Relaxed crystal structures

BiSc8S4 (I4/m), relaxed in r2SCAN+rVV10:
{"group": "I4/m", "cell": {"a": 12.038, "c": 3.707}, "sites": [["Bi", "2a", 0, 0, 0], ["Sc", "8h", 0.0494, 0.3493, 0], ["Sc", "8h", 0.3341, 0.3696, 0], ["S", "8h", 0.1536, 0.691, 0]]}

Sc5Ni4Ge6 (Immm), relaxed in r2SCAN+rVV10:
{"group": "Immm", "cell": {"a": 3.937, "b": 9.26, "c": 13.151}, "sites": [["Sc", "2a", 0, 0, 0], ["Sc", "4h", 0, 0.1706, 0.5], ["Sc", "4i", 0, 0, 0.2705], ["Ni", "8l", 0, 0.269, 0.1734], ["Ge", "4j", 0.5, 0, 0.4059], ["Ge", "8l", 0, 0.3643, 0.3501]]}

Sc3CuGe3 (C2/m), relaxed in r2SCAN+rVV10:
{"group": "C2/m", "cell": {"a": 10.012, "b": 4.032, "c": 13.066, "beta": 109.92}, "sites": [["Sc", "4i", 0.0285, 0, 0.3799], ["Sc", "4i", 0.0997, 0, 0.9229], ["Sc", "4i", 0.2391, 0, 0.2242], ["Cu", "4i", 0.2628, 0, 0.6049], ["Ge", "4i", 0.3657, 0, 0.4508], ["Ge", "4i", 0.3732, 0, 0.924], ["Ge", "4i", 0.4753, 0, 0.7672]]}

Sc4Sb3S (R-3m), relaxed in r2SCAN+rVV10:
{"group": "R-3m", "cell": {"a": 4.012, "c": 39.81}, "sites": [["S", "3a", 0, 0, 0], ["Sb", "3b", 0, 0, 0.5], ["Sb", "6c", 0, 0, 0.2542], ["Sc", "6c", 0, 0, 0.1229], ["Sc", "6c", 0, 0, 0.3689]]}
